Relaxed surfaces of Cu2PtAg5 (P4/mmm)

Miller indices refer to the conventional cell with roughly a = 3.9 Å, c = 8.1 Å. A slab's termination, or an adsorbate's site, needn't be the most stable one. Unless it was free, the lattice is the bulk crystal's, which may come from another functional.

A (112) slab (20 Ag, 8 Cu and 4 Pt atoms), relaxed in RPBE:
32
Lattice="5.6967 0 0 0 10.0075 0 0 0 21.4594" pbc="T T F"
Ag 1.43 0.807 7.128
Ag 4.266 0.807 7.128
Ag 2.848 3.335 7.172
Ag 1.415 5.936 7.172
Ag 4.282 5.936 7.172
Cu 0 3.397 7.294
Pt 0 8.355 7.423
Cu 2.848 8.353 7.445
Cu 2.848 1.745 9.491
Ag 0 1.768 9.487
Ag 1.424 4.315 9.526
Ag 4.273 4.315 9.526
Cu 0 6.766 9.597
Pt 2.848 6.766 9.591
Ag 1.427 9.29 9.646
Ag 4.27 9.29 9.646
Ag 1.422 2.618 11.813
Ag 4.275 2.618 11.813
Pt 0 5.142 11.869
Cu 2.848 5.142 11.862
Ag 1.425 7.593 11.933
Ag 4.272 7.593 11.933
Ag 2.848 0.133 11.972
Cu 0 0.156 11.968
Cu 0 3.555 14.015
Pt 2.848 3.553 14.036
Cu 2.848 8.511 14.166
Ag 1.418 1.093 14.331
Ag 4.279 1.093 14.331
Ag 1.434 5.972 14.288
Ag 4.263 5.972 14.288
Ag 0 8.573 14.287

A (112) slab with H added as an adsorbate (40 Ag, 16 Cu, 1 H and 8 Pt atoms), relaxed in RPBE with the first 32 atoms held:
65
Lattice="-11.3934 0 0 -5.6967 -10.0075 0 0 0 21.4594" pbc="T T F"
Ag -15.66 -9.2 5.878
Ag -12.824 -9.2 5.878
Ag -9.963 -9.2 5.878
Ag -7.127 -9.2 5.878
Ag -14.242 -6.672 5.922
Ag -8.545 -6.672 5.922
Ag -12.808 -4.071 5.922
Ag -9.979 -4.071 5.922
Ag -7.111 -4.071 5.922
Ag -4.282 -4.071 5.922
Cu -11.393 -6.611 6.044
Cu -5.697 -6.611 6.044
Pt -11.393 -1.652 6.173
Cu -8.545 -1.654 6.195
Pt -5.697 -1.652 6.173
Cu -2.848 -1.654 6.195
Cu -14.242 -8.263 8.241
Cu -8.545 -8.263 8.241
Ag -11.393 -8.24 8.237
Ag -5.697 -8.24 8.237
Ag -12.817 -5.692 8.276
Ag -9.97 -5.692 8.276
Ag -7.12 -5.692 8.276
Ag -4.273 -5.692 8.276
Cu -11.393 -3.241 8.347
Pt -8.545 -3.242 8.341
Cu -5.697 -3.241 8.347
Pt -2.848 -3.242 8.341
Ag -9.967 -0.718 8.396
Ag -7.123 -0.718 8.396
Ag -4.27 -0.718 8.396
Ag -1.427 -0.718 8.396
Ag -12.811 -7.378 10.575
Ag -9.962 -7.364 10.577
Ag -7.128 -7.364 10.577
Ag -4.279 -7.378 10.575
Pt -11.379 -4.863 10.626
Cu -8.545 -4.87 10.605
Pt -5.711 -4.863 10.626
Cu -2.848 -4.86 10.619
Ag -14.242 -9.865 10.724
Ag -8.545 -9.857 10.724
Cu -11.389 -9.837 10.73
Cu -5.702 -9.837 10.73
Ag -9.965 -2.41 10.692
Ag -7.125 -2.41 10.692
Ag -4.273 -2.412 10.685
Ag -1.424 -2.412 10.685
Pt -14.242 -6.445 12.802
Cu -11.404 -6.445 12.789
Cu -5.686 -6.445 12.789
Pt -8.545 -6.46 12.885
Cu -8.545 -1.48 12.929
Cu -2.848 -1.489 12.92
Ag -12.827 -4.026 13.044
Ag -4.263 -4.026 13.044
Ag -11.391 -1.429 13.048
Ag -5.699 -1.429 13.048
Ag -15.671 -8.908 13.092
Ag -12.813 -8.908 13.092
Ag -9.978 -8.92 13.099
Ag -7.112 -8.92 13.099
Ag -9.961 -4.026 13.057
Ag -7.129 -4.026 13.057
H -8.545 -6.447 14.463

A (112) slab with H added as an adsorbate (40 Ag, 16 Cu, 1 H and 8 Pt atoms), relaxed in RPBE with the first 32 atoms held:
65
Lattice="-11.3934 0 0 -5.6967 -10.0075 0 0 0 21.4594" pbc="T T F"
Ag -15.66 -9.2 5.878
Ag -12.824 -9.2 5.878
Ag -9.963 -9.2 5.878
Ag -7.127 -9.2 5.878
Ag -14.242 -6.672 5.922
Ag -8.545 -6.672 5.922
Ag -12.808 -4.071 5.922
Ag -9.979 -4.071 5.922
Ag -7.111 -4.071 5.922
Ag -4.282 -4.071 5.922
Cu -11.393 -6.611 6.044
Cu -5.697 -6.611 6.044
Pt -11.393 -1.652 6.173
Cu -8.545 -1.654 6.195
Pt -5.697 -1.652 6.173
Cu -2.848 -1.654 6.195
Cu -14.242 -8.263 8.241
Cu -8.545 -8.263 8.241
Ag -11.393 -8.24 8.237
Ag -5.697 -8.24 8.237
Ag -12.817 -5.692 8.276
Ag -9.97 -5.692 8.276
Ag -7.12 -5.692 8.276
Ag -4.273 -5.692 8.276
Cu -11.393 -3.241 8.347
Pt -8.545 -3.242 8.341
Cu -5.697 -3.241 8.347
Pt -2.848 -3.242 8.341
Ag -9.967 -0.718 8.396
Ag -7.123 -0.718 8.396
Ag -4.27 -0.718 8.396
Ag -1.427 -0.718 8.396
Ag -12.817 -7.373 10.586
Ag -9.966 -7.376 10.57
Ag -7.108 -7.379 10.581
Ag -4.272 -7.375 10.569
Pt -11.417 -4.867 10.633
Cu -8.541 -4.861 10.623
Pt -5.701 -4.862 10.622
Cu -2.84 -4.856 10.613
Ag -14.241 -9.865 10.718
Ag -8.548 -9.864 10.723
Cu -11.393 -9.84 10.725
Cu -5.693 -9.849 10.731
Ag -9.97 -2.422 10.684
Ag -7.121 -2.408 10.687
Ag -4.272 -2.411 10.684
Ag -1.428 -2.404 10.687
Cu -11.389 -6.447 12.776
Pt -8.53 -6.447 12.804
Cu -5.702 -6.439 12.825
Pt -14.242 -6.452 12.86
Cu -8.547 -1.489 12.922
Cu -2.847 -1.486 12.929
Ag -9.955 -4.035 13.049
Ag -7.129 -4.019 13.045
Ag -4.255 -3.994 13.048
Ag -15.667 -8.956 13.091
Ag -12.8 -8.925 13.09
Ag -9.971 -8.899 13.098
Ag -7.119 -8.924 13.091
Ag -12.819 -4.021 13.051
Ag -11.393 -1.441 13.052
Ag -5.69 -1.426 13.05
H -4.17 -6.643 13.846

A (112) slab with S added as an adsorbate (40 Ag, 16 Cu, 8 Pt and 1 S atoms), relaxed in RPBE with the first 32 atoms held:
65
Lattice="-11.3934 0 0 -5.6967 -10.0075 0 0 0 21.4594" pbc="T T F"
Ag -15.66 -9.2 5.878
Ag -12.824 -9.2 5.878
Ag -9.963 -9.2 5.878
Ag -7.127 -9.2 5.878
Ag -14.242 -6.672 5.922
Ag -8.545 -6.672 5.922
Ag -12.808 -4.071 5.922
Ag -9.979 -4.071 5.922
Ag -7.111 -4.071 5.922
Ag -4.282 -4.071 5.922
Cu -11.393 -6.611 6.044
Cu -5.697 -6.611 6.044
Pt -11.393 -1.652 6.173
Cu -8.545 -1.654 6.195
Pt -5.697 -1.652 6.173
Cu -2.848 -1.654 6.195
Cu -14.242 -8.263 8.241
Cu -8.545 -8.263 8.241
Ag -11.393 -8.24 8.237
Ag -5.697 -8.24 8.237
Ag -12.817 -5.692 8.276
Ag -9.97 -5.692 8.276
Ag -7.12 -5.692 8.276
Ag -4.273 -5.692 8.276
Cu -11.393 -3.241 8.347
Pt -8.545 -3.242 8.341
Cu -5.697 -3.241 8.347
Pt -2.848 -3.242 8.341
Ag -9.967 -0.718 8.396
Ag -7.123 -0.718 8.396
Ag -4.27 -0.718 8.396
Ag -1.427 -0.718 8.396
Ag -9.969 -7.394 10.544
Ag -12.805 -7.389 10.553
Ag -7.114 -7.37 10.579
Pt -11.426 -4.872 10.639
Cu -8.548 -4.852 10.613
Pt -5.717 -4.862 10.639
Cu -2.814 -4.869 10.628
Cu -11.398 -9.851 10.711
Ag -8.548 -9.865 10.708
Ag -14.281 -9.848 10.722
Cu -5.687 -9.806 10.731
Ag -4.27 -7.32 10.65
Ag -9.967 -2.429 10.676
Ag -7.115 -2.39 10.678
Ag -4.259 -2.443 10.703
Ag -1.42 -2.393 10.673
Cu -11.336 -6.442 12.771
Pt -8.612 -6.426 12.773
Pt -13.999 -6.422 12.871
Cu -5.96 -6.427 12.918
Cu -8.559 -1.456 12.92
Cu -2.847 -1.475 12.92
Ag -7.187 -3.967 13.031
Ag -11.37 -1.394 13.029
Ag -5.676 -1.444 13.046
Ag -12.779 -8.975 13.051
Ag -9.975 -8.914 13.09
Ag -7.154 -8.937 13.075
Ag -9.98 -3.997 13.068
Ag -4.277 -4.03 13.094
Ag -12.805 -3.92 13.055
Ag -15.664 -8.897 13.163
S -4.301 -6.442 14.403

A (112) slab with S added as an adsorbate (40 Ag, 16 Cu, 8 Pt and 1 S atoms), relaxed in RPBE with the first 32 atoms held:
65
Lattice="-11.3934 0 0 -5.6967 -10.0075 0 0 0 21.4594" pbc="T T F"
Ag -15.66 -9.2 5.878
Ag -12.824 -9.2 5.878
Ag -9.963 -9.2 5.878
Ag -7.127 -9.2 5.878
Ag -14.242 -6.672 5.922
Ag -8.545 -6.672 5.922
Ag -12.808 -4.071 5.922
Ag -9.979 -4.071 5.922
Ag -7.111 -4.071 5.922
Ag -4.282 -4.071 5.922
Cu -11.393 -6.611 6.044
Cu -5.697 -6.611 6.044
Pt -11.393 -1.652 6.173
Cu -8.545 -1.654 6.195
Pt -5.697 -1.652 6.173
Cu -2.848 -1.654 6.195
Cu -14.242 -8.263 8.241
Cu -8.545 -8.263 8.241
Ag -11.393 -8.24 8.237
Ag -5.697 -8.24 8.237
Ag -12.817 -5.692 8.276
Ag -9.97 -5.692 8.276
Ag -7.12 -5.692 8.276
Ag -4.273 -5.692 8.276
Cu -11.393 -3.241 8.347
Pt -8.545 -3.242 8.341
Cu -5.697 -3.241 8.347
Pt -2.848 -3.242 8.341
Ag -9.967 -0.718 8.396
Ag -7.123 -0.718 8.396
Ag -4.27 -0.718 8.396
Ag -1.427 -0.718 8.396
Ag -12.81 -7.398 10.558
Ag -9.968 -7.37 10.553
Ag -7.119 -7.369 10.553
Ag -4.279 -7.399 10.557
Pt -11.428 -4.852 10.646
Cu -8.546 -4.858 10.609
Pt -5.658 -4.851 10.648
Cu -2.849 -4.856 10.617
Ag -14.241 -9.88 10.728
Cu -11.377 -9.859 10.742
Ag -8.545 -9.864 10.735
Cu -5.713 -9.862 10.746
Ag -9.979 -2.413 10.688
Ag -7.113 -2.416 10.686
Ag -4.264 -2.393 10.71
Ag -1.434 -2.395 10.71
Pt -14.244 -6.502 12.759
Cu -11.386 -6.462 12.767
Cu -5.698 -6.46 12.77
Pt -8.544 -6.44 12.786
Cu -8.547 -1.502 12.934
Ag -9.939 -4.028 13.037
Ag -7.145 -4.029 13.036
Cu -2.851 -1.281 13.021
Ag -15.674 -8.921 13.098
Ag -12.815 -8.917 13.099
Ag -9.991 -8.865 13.076
Ag -7.101 -8.865 13.077
Ag -12.771 -4.091 13.08
Ag -4.311 -4.082 13.087
Ag -11.368 -1.423 13.068
Ag -5.732 -1.417 13.06
S -2.831 -2.768 14.621
